Relaxed structures from a DFT study of these cases:
- bulk wurtzite AlN; stress-free
- bulk NiAs-type MoN; stress-free
- a shorted capacitor of wurtzite AlN (0001) between Mo-ended MoN(0001) electrodes; 8 cation planes thick, NiAs-type MoN strained to fit the film, abrupt single-domain model

They can include metastable forms, forms that only their symmetry keeps from distorting, and reference structures, such as a clean host or a free molecule. Many lattices were held, and may come from another functional. Learned potentials proposed many of the starting structures, and made any amorphous part.

A periodic stack of film and electrode (56 Al, 45 Mo and 92 N atoms), relaxed in r2SCAN+rVV10 with its third lattice vector free:
193
Lattice="-1.5503 8.0558 0 -7.7517 2.6853 0 -0.6329 0.774 34.4524" pbc="T T T"
Al -0.023 0.014 0.021
Al -4.628 2.724 0.032
Al -1.524 2.658 0.032
Al -3.089 5.345 0.022
Al -7.724 8.081 0.023
Al -4.684 8.059 0.03
N -4.651 2.718 1.933
N -1.52 2.681 1.933
N -6.197 5.376 1.864
N -3.088 5.397 1.899
N -4.668 8.044 1.932
N -7.769 8.058 1.899
N -9.283 10.729 1.898
Al -1.552 0.886 2.491
Al -6.197 3.596 2.507
Al -3.08 3.588 2.493
Al -7.738 6.267 2.507
Al -4.655 6.266 2.507
Al -1.546 6.272 2.524
Al -6.206 8.97 2.492
N -1.545 0.894 4.388
N -6.204 3.593 4.396
N -3.09 3.591 4.388
N -7.737 6.275 4.395
N -4.648 6.261 4.395
N -1.545 6.272 4.403
N -6.203 8.96 4.388
Al -4.645 2.696 4.98
Al -1.542 2.689 4.98
Al -6.196 5.377 5.003
Al -3.096 5.374 4.996
Al -7.744 8.063 4.996
Al -4.65 8.06 4.979
Al -9.299 10.75 4.996
N -4.646 2.692 6.875
N -1.545 2.691 6.874
N -6.198 5.376 6.888
N -3.096 5.376 6.884
N -7.748 8.062 6.884
N -4.647 8.061 6.874
N -9.297 10.747 6.884
Al -1.547 0.902 7.475
Al -6.195 3.585 7.479
Al -3.096 3.585 7.475
Al -7.749 6.272 7.479
Al -4.647 6.273 7.479
Al -1.546 6.272 7.48
Al -6.196 8.958 7.475
N -1.547 0.901 9.367
N -6.197 3.584 9.37
N -3.097 3.585 9.368
N -7.749 6.271 9.37
N -4.647 6.271 9.37
N -1.547 6.271 9.371
N -6.197 8.956 9.367
Al -4.647 2.69 9.967
Al -1.546 2.69 9.967
Al -6.198 5.375 9.966
Al -3.098 5.374 9.967
Al -7.748 8.062 9.966
Al -4.647 8.061 9.965
Al -9.299 10.746 9.966
N -4.649 2.69 11.857
N -1.547 2.691 11.859
N -6.199 5.374 11.857
N -3.099 5.374 11.859
N -7.75 8.062 11.858
N -4.648 8.061 11.856
N -9.3 10.747 11.857
Al -1.549 0.901 12.455
Al -6.199 3.584 12.456
Al -3.099 3.583 12.457
Al -7.747 6.272 12.454
Al -4.65 6.271 12.453
Al -1.55 6.273 12.454
Al -6.199 8.956 12.453
N -1.551 0.903 14.346
N -6.2 3.582 14.35
N -3.101 3.578 14.348
N -7.742 6.272 14.345
N -4.652 6.273 14.342
N -1.556 6.276 14.345
N -6.201 8.953 14.342
Al -4.652 2.681 14.948
Al -1.539 2.694 14.941
Al -6.193 5.371 14.944
Al -3.107 5.37 14.937
Al -7.756 8.067 14.936
Al -4.651 8.063 14.943
Al -9.306 10.752 14.946
N -4.652 2.672 16.846
N -1.519 2.701 16.831
N -6.189 5.365 16.844
N -3.12 5.357 16.817
N -7.773 8.082 16.823
N -4.651 8.064 16.84
N -9.313 10.759 16.848
Al -1.55 0.921 17.476
Al -6.199 3.57 17.477
Al -3.082 3.557 17.473
Al -7.713 6.308 17.463
Al -4.651 6.26 17.478
Al -1.603 6.281 17.469
Al -6.217 8.942 17.483
Mo -7.845 3.141 20.028
Mo -5.807 4.963 20.047
Mo -2.712 1.38 20.14
Mo -5.271 2.284 20.066
Mo -8.429 5.827 20.121
Mo -3.686 6.738 20.143
Mo -6.333 7.601 20.113
Mo -3.2 4.076 20.196
Mo -8.892 8.512 20.17
N -4.799 3.769 21.512
N -7.352 4.632 21.48
N -5.274 6.435 21.518
N -7.857 7.295 21.544
N -3.202 8.248 21.517
N -5.822 9.116 21.523
N -8.365 10.035 21.499
N -2.209 2.849 21.567
N -2.681 5.568 21.576
Mo -2.701 1.369 23.047
Mo -5.286 2.277 23.033
Mo -7.847 3.165 23.028
Mo -5.807 4.949 23.025
Mo -8.376 5.825 23.042
Mo -3.73 6.76 23.046
Mo -6.308 7.63 23.037
Mo -3.229 4.07 23.06
Mo -8.871 8.542 23.055
N -1.143 1.66 24.487
N -3.727 2.564 24.484
N -6.308 3.461 24.49
N -1.659 4.354 24.475
N -4.252 5.259 24.486
N -6.829 6.145 24.489
N -2.171 7.04 24.48
N -4.763 7.936 24.495
N -7.334 8.832 24.491
Mo -2.696 1.37 25.968
Mo -5.278 2.262 25.966
Mo -7.862 3.158 25.963
Mo -3.22 4.056 25.972
Mo -5.802 4.95 25.957
Mo -8.385 5.845 25.96
Mo -3.727 6.744 25.965
Mo -6.31 7.633 25.961
Mo -8.898 8.527 25.965
N -2.191 2.867 27.445
N -4.767 3.749 27.443
N -7.354 4.649 27.442
N -2.707 5.544 27.444
N -5.282 6.441 27.443
N -7.87 7.338 27.442
N -3.214 8.237 27.448
N -5.795 9.129 27.447
N -8.381 10.014 27.445
Mo -3.223 4.059 28.905
Mo -5.791 4.949 28.873
Mo -8.385 5.836 28.876
Mo -3.727 6.744 28.893
Mo -6.322 7.638 28.876
Mo -8.911 8.525 28.893
Mo -4.239 9.427 28.901
Mo -6.831 10.31 28.901
Mo -9.412 11.205 28.893
N -1.091 1.688 30.419
N -3.725 2.568 30.432
N -6.281 3.416 30.424
N -1.709 4.357 30.422
N -4.28 5.287 30.418
N -6.825 6.146 30.371
N -2.173 7.041 30.418
N -4.731 7.983 30.422
N -7.351 8.782 30.416
Mo -2.572 1.481 31.847
Mo -3.361 4.115 31.847
Mo -5.877 4.898 31.766
Mo -8.385 5.952 31.764
Mo -3.726 6.836 31.843
Mo -6.218 7.598 31.764
Mo -8.971 8.485 31.845
Mo -6.798 10.17 31.847
Mo -9.335 11.178 31.839
N -2.178 7.044 33.666
N -6.85 4.355 33.806
N -5.264 7.028 33.806
N -8.372 7.065 33.808
N -2.223 1.633 34.003
N -3.671 4.339 34.003
N -6.842 9.79 34.002
Al -6.829 6.149 34.407
